Relaxed crystal structures

RbBa2IO6 (R-3), relaxed in r2SCAN:
{"group": "R-3", "cell": {"a": 6.394, "c": 14.634}, "sites": [["Rb", "3a", 0, 0, 0], ["Ba", "6c", 0, 0, 0.2565], ["I", "3b", 0, 0, 0.5], ["O", "18f", 0.0444, 0.2598, 0.5748]]}

Ba2CdSeO6 (Fm-3m), relaxed in r2SCAN:
{"group": "Fm-3m", "cell": {"a": 8.174}, "sites": [["Cd", "4a", 0, 0, 0], ["Se", "4b", 0.5, 0.5, 0.5], ["Ba", "8c", 0.25, 0.25, 0.25], ["O", "24e", 0.2771, 0, 0]]}

Ba2HgTeO6 (C2/m), relaxed in r2SCAN:
{"group": "I2/m", "cell": {"a": 6.244, "b": 6.09, "c": 8.063, "beta": 90.58}, "sites": [["Hg", "2a", 0, 0, 0], ["Te", "2c", 0.5, 0.5, 0], ["Ba", "4i", 0.4991, 0, 0.2494], ["O", "4i", 0.0684, 0, 0.2617], ["O", "8j", 0.2854, 0.2774, -0.0332]]}

Ba2HgTeO6 (C2/m), relaxed in r2SCAN:
{"group": "C2/m", "cell": {"a": 7.959, "b": 8.868, "c": 5.887, "beta": 132.27}, "sites": [["Ba", "4g", 0, 0.2533, 0], ["Hg", "2c", 0, 0, 0.5], ["Te", "2d", 0, 0.5, 0.5], ["O", "4h", 0, 0.2829, 0.5], ["O", "4i", 0.237, 0, 0.0691], ["O", "4i", 0.3148, 0, 0.6122]]}

Ba2BiAlO6 (P-3m1), relaxed in r2SCAN:
{"group": "P-3m1", "cell": {"a": 5.806, "c": 14.291}, "sites": [["Bi", "1a", 0, 0, 0], ["Al", "1b", 0, 0, 0.5], ["Al", "2d", "1/3", "2/3", 0.8485], ["Bi", "2d", "1/3", "2/3", 0.6548], ["Ba", "2c", 0, 0, 0.2485], ["Ba", "2d", "1/3", "2/3", 0.0989], ["Ba", "2d", "1/3", "2/3", 0.4045], ["O", "6i", 0.8286, 0.1714, 0.0841], ["O", "6i", 0.5149, 0.4851, 0.244], ["O", "6i", 0.8423, 0.1577, 0.4221]]}

Ba2BiAlO6 (P63mc), relaxed in r2SCAN:
{"group": "P6_3mc", "cell": {"a": 5.785, "c": 19.031}, "sites": [["Bi", "2a", 0, 0, 0.0759], ["Al", "2b", "1/3", "2/3", 0.6959], ["Bi", "2b", "1/3", "2/3", 0.3144], ["Al", "2a", 0, 0, 0.4319], ["Ba", "2b", "1/3", "2/3", 0.1253], ["Ba", "2a", 0, 0, 0.2558], ["Ba", "2b", "1/3", "2/3", 0.8908], ["Ba", "2b", "1/3", "2/3", 0.5039], ["O", "6c", 0.8239, 0.1761, 0.1342], ["O", "6c", 0.5055, 0.4945, 0.2517], ["O", "6c", 0.1617, 0.8383, 0.3791], ["O", "6c", 0.8482, 0.1518, 0.4996]]}

Ba2BiAlO6 (P21/m), relaxed in r2SCAN:
{"group": "P2_1/m", "cell": {"a": 9.739, "b": 6.219, "c": 7.514, "beta": 129.33}, "sites": [["Bi", "2a", 0, 0, 0], ["Al", "2e", 0.314, 0.25, 0.0136], ["Ba", "2e", 0.7483, 0.25, 0.2963], ["Ba", "2e", 0.5204, 0.25, 0.6638], ["O", "2e", 0.1365, 0.25, 0.2447], ["O", "2e", 0.8547, 0.25, 0.7556], ["O", "4f", 0.1876, 0.0091, -0.0534], ["O", "2e", 0.4964, 0.25, 0.3061], ["O", "2e", 0.3889, 0.25, 0.8574]]}
